Relaxed point defects in Cu2CdSiTe4 (I-42m)

Each is one defect in a periodic cell, named by the atoms that it adds and removes. Nearby atoms may have rearranged, and its site needn't be the most stable one. Unless it was free, the lattice is the bulk crystal's, which may come from another functional.

One Cu vacancy (Cd8Cu15Si8Te32), relaxed in r2SCAN+rVV10:
63
Lattice="-12.2324 0 0 0 -12.2324 0 18.3485 18.3485 11.7848" pbc="T T T"
Si -3.066 -9.21 0.021
Si -9.167 -9.139 0.021
Cd -6.119 -6.101 0.002
Si -9.199 -3.054 0.003
Si -3.034 -3.062 0.003
Cd -6.113 -0.016 0.002
Cd 0.056 -6.199 0.072
Cd -0.056 0.083 0.072
Te -4.473 -7.755 1.586
Te -7.788 -4.464 1.595
Te -1.643 -4.492 1.593
Te -4.445 -1.652 1.595
Te 1.643 -1.624 1.593
Te -7.759 1.639 1.586
Te 1.614 -7.905 1.666
Te -1.614 1.789 1.666
Cu 3.011 -6.154 2.894
Cu -6.116 -3.058 2.946
Cu 0 -3.058 2.942
Cu -3.011 0.038 2.894
Cu -6.116 3.058 2.95
Cu -3.021 -6.163 2.999
Cu 3.021 0.047 2.999
Te 1.269 1.444 4.226
Te -1.269 4.672 4.226
Te -4.71 -4.73 4.298
Te 1.419 -4.701 4.307
Te -1.419 -1.415 4.307
Te 4.71 -1.387 4.298
Te -4.682 1.415 4.3
Te 4.682 4.701 4.3
Cd 2.975 3.003 5.82
Cd -2.975 3.114 5.82
Cd 3.074 -3.055 5.89
Si 0.036 -0.008 5.871
Si 6.121 0.024 5.89
Si -0.036 6.124 5.871
Si 6.112 6.092 5.89
Cd 9.159 9.172 5.89
Te 4.686 1.432 7.462
Te 10.829 1.397 7.459
Te 1.404 4.719 7.459
Te 7.546 4.684 7.462
Te 4.722 7.517 7.487
Te 10.812 7.533 7.488
Te 1.42 10.815 7.488
Te 7.511 10.831 7.487
Cu 6.116 3.058 8.839
Cu 12.232 3.058 8.813
Cu 3.059 6.106 8.833
Cu 9.164 6.115 8.844
Cu 12.232 9.174 8.839
Cu 3.068 12.233 8.844
Cu 9.173 12.243 8.833
Cu 6.116 9.174 8.864
Te 4.49 4.488 10.215
Te 10.576 4.453 10.191
Te 7.777 7.771 10.218
Te 13.874 7.754 10.189
Te 4.455 10.578 10.218
Te 10.591 10.594 10.189
Te 7.742 13.86 10.215
Te 13.889 13.896 10.191
